Relaxed structures: P21/m Ir4Si5(001) on Im-3m Ta(110)

4 cells of Ir4Si5(001) on 11 of Ta(110), with [010] along [3-3-1]; the film is strained by +1.2% and −2.0% in the plane and +0.4% along its normal. The learned potential PET-MAD placed the film on the substrate, for up to three pairs of terminations. DFT then relaxed up to 6 Å on each side of the interface, with the rest of the substrate held and the rest of the film rigid, and the same atoms of each slab alone.

The interface (32 Ir, 40 Si and 55 Ta atoms), relaxed in r2SCAN+rVV10:
127
Lattice="-6.6563 2.6896 0 -4.7545 -10.7582 0 0 0 35.84" pbc="T T F"
Ta -8.557 -8.071 6.977
Ta -5.705 -8.071 6.977
Ta -9.508 -5.382 6.977
Ta -6.656 -5.382 6.977
Ta -3.803 -5.382 6.977
Ta -7.607 -2.692 6.977
Ta -4.754 -2.692 6.977
Ta -1.901 -2.692 6.977
Ta -5.705 -0.003 6.977
Ta -2.852 -0.003 6.977
Ta -6.656 2.687 6.977
Ta -6.656 -9.414 9.183
Ta -10.46 -6.725 9.183
Ta -7.607 -6.725 9.183
Ta -4.754 -6.725 9.183
Ta -8.558 -4.035 9.183
Ta -5.705 -4.035 9.183
Ta -2.852 -4.035 9.183
Ta -6.656 -1.346 9.183
Ta -3.803 -1.346 9.183
Ta -0.951 -1.346 9.183
Ta -4.754 1.344 9.183
Ta -8.558 -8.069 11.547
Ta -5.705 -8.069 11.547
Ta -9.509 -5.379 11.547
Ta -6.656 -5.379 11.547
Ta -3.804 -5.379 11.547
Ta -7.607 -2.69 11.547
Ta -4.755 -2.69 11.547
Ta -1.902 -2.69 11.547
Ta -5.705 0 11.547
Ta -2.853 0 11.547
Ta 0 0 11.547
Ta -6.61 -9.45 13.829
Ta -10.422 -6.703 13.795
Ta -7.58 -6.744 13.794
Ta -4.754 -6.706 13.789
Ta -8.597 -4.051 13.814
Ta -5.72 -4.015 13.838
Ta -2.86 -4.014 13.884
Ta -3.797 -1.363 13.876
Ta -0.982 -1.358 13.912
Ta -6.64 -1.294 13.854
Ta -4.724 1.289 13.867
Ta -11.208 -7.944 16.036
Ta -7.645 -2.69 15.983
Ta -8.358 -8.102 16.105
Ta -5.558 -7.973 16.075
Ta -6.77 -5.473 16.091
Ta -3.967 -5.362 16.206
Ta -4.813 -2.652 16.192
Ta -2.729 -0.094 16.218
Ta -9.461 -5.388 16.304
Ta -5.744 -0.052 16.317
Ta -1.98 -2.729 16.377
Si -6.428 -9.05 18.249
Ir -6.086 -4.165 18.202
Ir -9.017 -3.044 18.215
Ir -0.641 -0.635 18.239
Ir -4.118 1.115 18.214
Si -9.657 -7.287 18.322
Si -6.816 -1.817 18.327
Si -3.702 -3.583 18.421
Si -4.97 -6.404 18.782
Si -2.873 -1.046 18.984
Si -8.319 -5.1 19.182
Si -6.094 0.326 19.337
Si -4.783 -10.012 20.109
Si -8.079 -8.554 20.179
Si -2.251 -4.583 20.257
Si -5.642 -3.206 20.284
Ir -5.859 -8.051 20.508
Ir -9.266 -6.685 20.714
Ir -3.458 -2.692 20.706
Ir -3.342 -6.585 20.799
Ir -6.518 -5.311 20.83
Ir -6.772 -1.32 20.85
Ir -0.999 -1.226 20.913
Ir -4.148 0.101 20.867
Si -4.385 -4.751 21.895
Si -7.77 -3.501 21.893
Si -2.024 0.698 21.869
Si -5.417 1.934 21.869
Si -3.928 -8.061 22.625
Si -7.249 -6.725 22.642
Si -1.551 -2.692 22.705
Si -4.856 -1.341 22.68
Ir -6.079 -8.575 23.555
Ir -9.408 -7.23 23.555
Ir -2.975 -6.025 23.574
Ir -6.303 -4.68 23.574
Ir -3.702 -3.196 23.555
Ir -7.03 -1.851 23.555
Ir -0.598 -0.646 23.574
Ir -3.926 0.699 23.574
Si -5.141 -6.544 24.484
Si -8.47 -5.2 24.484
Si -2.764 -1.165 24.484
Si -6.092 0.18 24.484
Si -4.635 -9.832 25.276
Si -7.963 -8.487 25.276
Si -2.258 -4.453 25.276
Si -5.586 -3.108 25.276
Ir -5.787 -7.987 26.304
Ir -9.115 -6.643 26.304
Ir -3.218 -6.572 26.327
Ir -6.546 -5.227 26.327
Ir -3.41 -2.608 26.304
Ir -6.738 -1.263 26.304
Ir -0.841 -1.193 26.327
Ir -4.169 0.152 26.327
Si -4.38 -4.694 26.912
Si -7.708 -3.35 26.912
Si -2.002 0.685 26.912
Si -5.331 2.03 26.912
Si -3.943 -8.156 28.091
Si -7.271 -6.811 28.091
Si -1.566 -2.777 28.091
Si -4.894 -1.432 28.091
Si -2.916 -5.844 28.796
Si -6.244 -4.5 28.796
Si -0.538 -0.465 28.796
Si -3.866 0.88 28.796
Ir -6.375 -9.09 28.874
Ir -9.703 -7.745 28.874
Ir -3.997 -3.711 28.874
Ir -7.325 -2.366 28.874

The interface (32 Ir, 40 Si and 55 Ta atoms), relaxed in r2SCAN+rVV10:
127
Lattice="-6.6563 2.6896 0 -4.7545 -10.7582 0 0 0 35.84" pbc="T T F"
Ta -8.557 -8.071 6.79
Ta -5.705 -8.071 6.79
Ta -9.508 -5.382 6.79
Ta -6.656 -5.382 6.79
Ta -3.803 -5.382 6.79
Ta -7.607 -2.692 6.79
Ta -4.754 -2.692 6.79
Ta -1.901 -2.692 6.79
Ta -5.705 -0.003 6.79
Ta -2.852 -0.003 6.79
Ta -6.656 2.687 6.79
Ta -6.656 -9.414 8.996
Ta -10.46 -6.725 8.996
Ta -7.607 -6.725 8.996
Ta -4.754 -6.725 8.996
Ta -8.558 -4.035 8.996
Ta -5.705 -4.035 8.996
Ta -2.852 -4.035 8.996
Ta -6.656 -1.346 8.996
Ta -3.803 -1.346 8.996
Ta -0.951 -1.346 8.996
Ta -4.754 1.344 8.996
Ta -8.558 -8.069 11.36
Ta -5.705 -8.069 11.36
Ta -9.509 -5.379 11.36
Ta -6.656 -5.379 11.36
Ta -3.804 -5.379 11.36
Ta -7.607 -2.69 11.36
Ta -4.755 -2.69 11.36
Ta -1.902 -2.69 11.36
Ta -5.705 0 11.36
Ta -2.853 0 11.36
Ta 0 0 11.36
Ta -6.601 -9.411 13.575
Ta -4.772 -6.767 13.611
Ta -10.436 -6.746 13.62
Ta -7.63 -6.733 13.599
Ta -3.811 -1.414 13.643
Ta -8.573 -4.014 13.676
Ta -5.71 -4.013 13.667
Ta -2.795 -4.022 13.68
Ta -6.648 -1.37 13.695
Ta -0.919 -1.408 13.711
Ta -4.718 1.318 13.657
Ta -2.683 0.039 15.707
Ta -3.924 -5.372 15.762
Ta -9.614 -5.418 15.944
Ta -6.794 -5.424 15.853
Ta -5.571 -0.162 15.948
Ta -11.195 -8.121 15.995
Ta -8.442 -8.005 15.96
Ta -7.569 -2.709 16.113
Ta -5.745 -8.206 16.17
Ta -4.67 -2.755 16.191
Ta -1.78 -2.774 16.248
Si -5.216 -6.289 17.843
Si -3.459 -1.021 17.802
Si -8.346 -4.569 17.974
Si -6.474 0.982 18.062
Ir -4.126 1.27 18.103
Ir -2.972 -5.312 18.158
Ir -6.049 -4.126 18.162
Ir -1.336 0.109 18.163
Ir -9.297 -6.522 19.062
Ir -7.2 -1.081 19.053
Ir -6.017 -8.075 19.2
Ir -3.97 -2.694 19.322
Si -3.768 -7.177 19.632
Si -7.07 -5.912 19.632
Si -1.739 -1.794 19.658
Si -4.951 -0.465 19.668
Si -5.297 -10.222 20.41
Si -8.59 -8.879 20.358
Si -2.865 -4.806 20.45
Si -6.174 -3.518 20.431
Si -9.106 -5.774 21.326
Si -6.813 -0.357 21.328
Si -5.762 -7.106 21.387
Si -3.482 -1.684 21.434
Ir -10.099 -7.781 21.932
Ir -7.688 -2.412 21.949
Ir -6.789 -9.111 21.978
Ir -3.599 -6.565 21.965
Ir -6.954 -5.224 21.963
Ir -4.373 -3.753 22.029
Ir -1.293 -1.164 21.97
Ir -4.647 0.2 21.969
Si -4.566 -8.598 23.089
Si -7.895 -7.253 23.089
Si -2.189 -3.219 23.089
Si -5.517 -1.874 23.089
Si -5.011 -5.172 23.856
Si -8.339 -3.827 23.856
Si -2.634 0.207 23.856
Si -5.962 1.552 23.856
Ir -6.448 -8.502 24.742
Ir -9.776 -7.157 24.742
Ir -4.071 -3.123 24.742
Ir -7.399 -1.778 24.742
Ir -3.849 -7.025 24.764
Ir -7.177 -5.681 24.764
Ir -1.471 -1.646 24.764
Ir -4.799 -0.302 24.764
Si -5.286 -10.362 25.688
Si -8.614 -9.017 25.688
Si -2.908 -4.983 25.688
Si -6.237 -3.638 25.688
Si -5.755 -6.96 26.471
Si -9.084 -5.615 26.471
Si -3.378 -1.58 26.471
Si -6.706 -0.236 26.471
Ir -6.678 -9.042 27.487
Ir -10.006 -7.697 27.487
Ir -4.301 -3.663 27.487
Ir -7.629 -2.318 27.487
Ir -3.587 -6.461 27.554
Ir -6.915 -5.116 27.554
Ir -1.21 -1.082 27.554
Ir -4.538 0.263 27.554
Si -4.521 -8.531 28.154
Si -7.849 -7.186 28.154
Si -2.143 -3.152 28.154
Si -5.471 -1.807 28.154
Si -5.043 -5.261 29.046
Si -8.372 -3.917 29.046
Si -2.666 0.118 29.046
Si -5.994 1.463 29.046

The strained slab of P21/m Ir4Si5(001) alone (32 Ir and 40 Si atoms), relaxed in r2SCAN+rVV10:
72
Lattice="-6.6563 2.6896 0 -4.7545 -10.7582 0 0 0 25.6" pbc="T T F"
Si -5.515 -6.497 7.088
Si -3.138 -1.118 7.088
Si -8.598 -4.621 7.374
Si -6.221 0.759 7.374
Ir -3.435 -5.524 7.617
Ir -6.27 -4.331 7.62
Ir -1.058 -0.145 7.617
Ir -3.893 1.048 7.62
Ir -6.226 -8.148 8.677
Ir -9.383 -6.57 8.671
Ir -3.85 -2.769 8.678
Ir -7.006 -1.191 8.671
Si -3.97 -7.298 9.025
Si -7.158 -5.946 9.038
Si -1.593 -1.92 9.025
Si -4.781 -0.567 9.038
Si -5.2 -10.256 9.772
Si -8.521 -8.88 9.787
Si -2.823 -4.876 9.772
Si -6.144 -3.501 9.787
Si -5.784 -7.143 10.792
Si -9.088 -5.75 10.805
Si -3.407 -1.764 10.792
Si -6.711 -0.371 10.805
Ir -6.715 -9.168 11.43
Ir -10.052 -7.815 11.38
Ir -3.621 -6.576 11.363
Ir -6.914 -5.235 11.366
Ir -4.338 -3.788 11.43
Ir -7.675 -2.435 11.38
Ir -1.243 -1.196 11.363
Ir -4.537 0.144 11.366
Si -4.532 -8.643 12.499
Si -7.86 -7.299 12.499
Si -2.154 -3.264 12.499
Si -5.482 -1.92 12.499
Si -4.976 -5.217 13.266
Si -8.305 -3.872 13.266
Si -2.599 0.162 13.266
Si -5.927 1.507 13.266
Ir -6.413 -8.547 14.152
Ir -9.741 -7.203 14.152
Ir -3.814 -7.071 14.174
Ir -7.142 -5.726 14.174
Ir -4.036 -3.168 14.152
Ir -7.364 -1.823 14.152
Ir -1.436 -1.692 14.174
Ir -4.765 -0.347 14.174
Si -5.251 -10.407 15.098
Si -8.579 -9.062 15.098
Si -2.874 -5.028 15.098
Si -6.202 -3.683 15.098
Si -5.721 -7.005 15.881
Si -9.049 -5.66 15.881
Si -3.343 -1.626 15.881
Si -6.671 -0.281 15.881
Ir -6.643 -9.087 16.897
Ir -9.971 -7.742 16.897
Ir -4.266 -3.708 16.897
Ir -7.594 -2.363 16.897
Ir -3.552 -6.506 16.964
Ir -6.881 -5.161 16.964
Ir -1.175 -1.127 16.964
Ir -4.503 0.218 16.964
Si -4.486 -8.576 17.564
Si -7.814 -7.231 17.564
Si -2.108 -3.197 17.564
Si -5.437 -1.852 17.564
Si -5.009 -5.306 18.457
Si -8.337 -3.962 18.457
Si -2.631 0.073 18.457
Si -5.96 1.417 18.457

The interface (32 Ir, 40 Si and 55 Ta atoms), relaxed in r2SCAN+rVV10:
127
Lattice="-6.6563 2.6896 0 -4.7545 -10.7582 0 0 0 35.84" pbc="T T F"
Ta -8.557 -8.071 6.886
Ta -5.705 -8.071 6.886
Ta -9.508 -5.382 6.886
Ta -6.656 -5.382 6.886
Ta -3.803 -5.382 6.886
Ta -7.607 -2.692 6.886
Ta -4.754 -2.692 6.886
Ta -1.901 -2.692 6.886
Ta -5.705 -0.003 6.886
Ta -2.852 -0.003 6.886
Ta -6.656 2.687 6.886
Ta -6.656 -9.414 9.092
Ta -10.46 -6.725 9.092
Ta -7.607 -6.725 9.092
Ta -4.754 -6.725 9.092
Ta -8.558 -4.035 9.092
Ta -5.705 -4.035 9.092
Ta -2.852 -4.035 9.092
Ta -6.656 -1.346 9.092
Ta -3.803 -1.346 9.092
Ta -0.951 -1.346 9.092
Ta -4.754 1.344 9.092
Ta -8.558 -8.069 11.456
Ta -5.705 -8.069 11.456
Ta -9.509 -5.379 11.456
Ta -6.656 -5.379 11.456
Ta -3.804 -5.379 11.456
Ta -7.607 -2.69 11.456
Ta -4.755 -2.69 11.456
Ta -1.902 -2.69 11.456
Ta -5.705 0 11.456
Ta -2.853 0 11.456
Ta 0 0 11.456
Ta -4.775 -6.803 13.639
Ta -7.577 -6.757 13.741
Ta -8.566 -4.032 13.723
Ta -5.745 -3.993 13.723
Ta -2.861 -3.958 13.669
Ta -6.635 -9.456 13.794
Ta -10.412 -6.779 13.766
Ta -6.678 -1.295 13.755
Ta -3.829 -1.302 13.8
Ta -0.943 -1.328 13.801
Ta -4.747 1.336 13.791
Ta -3.91 -5.444 15.714
Ta -9.341 -5.331 16.034
Ta -5.493 -8.092 16.053
Ta -8.33 -7.998 16.075
Ta -4.927 -2.779 16.129
Ta -7.804 -2.499 16.089
Ta -2.041 -2.542 16.105
Ta -11.252 -8.074 16.243
Ta -6.666 -5.401 16.162
Ta -5.776 -0.161 16.212
Ta -2.86 0.024 16.286
Si -3.262 -4.176 17.722
Si -4.832 1.516 17.803
Si -5.947 -9.841 18.09
Si -6.81 -3.57 18.053
Ir -4.362 -6.456 18.15
Si -6.654 -7.172 18.271
Si -4.167 -1.63 18.304
Si -7.496 -0.613 18.318
Si -10.033 -5.921 18.373
Ir -1.954 -1.298 18.966
Ir -7.814 -5.375 19.165
Ir -7.751 -9.187 19.257
Ir -4.966 -3.938 19.326
Ir -8.582 -2.594 19.263
Ir -10.847 -7.912 19.368
Ir -5.51 -0.007 19.378
Si -8.714 -7.287 20.323
Si -2.869 -3.259 20.303
Si -6.315 -2.079 20.345
Si -5.453 -8.877 20.53
Si -5.782 -5.335 21.1
Si -9.187 -4.014 21.137
Si -3.485 0.049 21.102
Si -6.751 1.359 21.184
Ir -7.335 -8.633 22.021
Ir -4.703 -7.21 21.958
Ir -7.937 -5.821 21.993
Ir -4.856 -3.287 22.034
Ir -8.193 -1.951 22.024
Ir -2.268 -1.75 21.958
Ir -10.512 -7.336 22.069
Ir -5.607 -0.518 22.07
Si -3.707 -5.156 22.919
Si -7.014 -3.797 22.924
Si -1.33 0.288 22.933
Si -4.684 1.523 22.961
Si -6.539 -7.102 23.714
Si -9.867 -5.757 23.714
Si -4.162 -1.723 23.714
Si -7.49 -0.378 23.714
Ir -7.474 -9.185 24.825
Ir -10.802 -7.84 24.825
Ir -4.357 -6.589 24.784
Ir -7.685 -5.244 24.784
Ir -5.097 -3.806 24.825
Ir -8.425 -2.461 24.825
Ir -1.98 -1.21 24.784
Ir -5.308 0.135 24.784
Si -5.3 -8.638 25.404
Si -8.628 -7.293 25.404
Si -2.923 -3.259 25.404
Si -6.251 -1.914 25.404
Si -5.879 -5.499 26.421
Si -9.207 -4.154 26.421
Si -3.502 -0.12 26.421
Si -6.83 1.225 26.421
Si -7.167 -8.456 27.168
Si -10.495 -7.111 27.168
Si -4.79 -3.077 27.168
Si -8.118 -1.732 27.168
Ir -4.929 -7.701 27.519
Ir -8.257 -6.356 27.519
Ir -2.552 -2.322 27.519
Ir -5.88 -0.977 27.519
Ir -5.491 -4.787 28.587
Ir -8.819 -3.442 28.587
Ir -3.114 0.592 28.587
Ir -6.442 1.937 28.587
Si -5.662 -9.504 28.953
Si -8.99 -8.159 28.953
Si -3.285 -4.125 28.953
Si -6.613 -2.78 28.953

The strained slab of P21/m Ir4Si5(001) alone (32 Ir and 40 Si atoms), relaxed in r2SCAN+rVV10:
72
Lattice="-6.6563 2.6896 0 -4.7545 -10.7582 0 0 0 25.6" pbc="T T F"
Si -3.756 -5.161 7.2
Si -4.706 1.565 7.203
Si -6.995 -3.648 7.458
Si -1.29 0.385 7.455
Si -6.635 -7.215 8.115
Si -9.911 -5.861 8.125
Si -4.205 -1.827 8.125
Si -7.586 -0.492 8.114
Ir -7.641 -9.253 8.716
Ir -10.796 -7.947 8.74
Ir -5.089 -3.913 8.74
Ir -8.594 -2.529 8.716
Ir -4.486 -6.743 8.767
Ir -7.771 -5.36 8.811
Ir -2.065 -1.326 8.811
Ir -5.437 -0.02 8.767
Si -5.379 -8.772 9.833
Si -6.33 -2.049 9.832
Si -8.687 -7.387 9.879
Si -2.981 -3.352 9.879
Si -5.832 -5.362 10.609
Si -9.175 -4.011 10.598
Si -3.47 0.024 10.598
Si -6.784 1.362 10.609
Ir -7.253 -8.694 11.525
Ir -10.602 -7.348 11.533
Ir -4.67 -7.212 11.529
Ir -4.897 -3.313 11.533
Ir -8.203 -1.971 11.525
Ir -5.621 -0.488 11.529
Ir -8.004 -5.866 11.55
Ir -2.298 -1.831 11.55
Si -3.722 -5.174 12.425
Si -7.055 -3.831 12.433
Si -1.349 0.204 12.433
Si -4.673 1.55 12.425
Si -6.56 -7.13 13.217
Si -9.888 -5.785 13.217
Si -4.183 -1.751 13.217
Si -7.511 -0.406 13.217
Ir -7.495 -9.213 14.329
Ir -10.824 -7.868 14.329
Ir -4.378 -6.617 14.288
Ir -7.706 -5.272 14.288
Ir -5.118 -3.834 14.329
Ir -8.446 -2.489 14.329
Ir -2.001 -1.238 14.288
Ir -5.329 0.107 14.288
Si -5.321 -8.666 14.907
Si -8.649 -7.321 14.907
Si -2.944 -3.287 14.907
Si -6.272 -1.942 14.907
Si -5.901 -5.527 15.924
Si -9.229 -4.183 15.924
Si -3.523 -0.148 15.924
Si -6.852 1.197 15.924
Si -7.188 -8.484 16.671
Si -10.517 -7.139 16.671
Si -4.811 -3.105 16.671
Si -8.139 -1.76 16.671
Ir -4.951 -7.729 17.022
Ir -8.279 -6.384 17.022
Ir -2.573 -2.35 17.022
Ir -5.902 -1.005 17.022
Ir -5.512 -4.815 18.091
Ir -8.84 -3.47 18.091
Ir -3.135 0.564 18.091
Ir -6.463 1.909 18.091
Si -5.684 -9.532 18.457
Si -9.012 -8.187 18.457
Si -3.306 -4.153 18.457
Si -6.634 -2.808 18.457
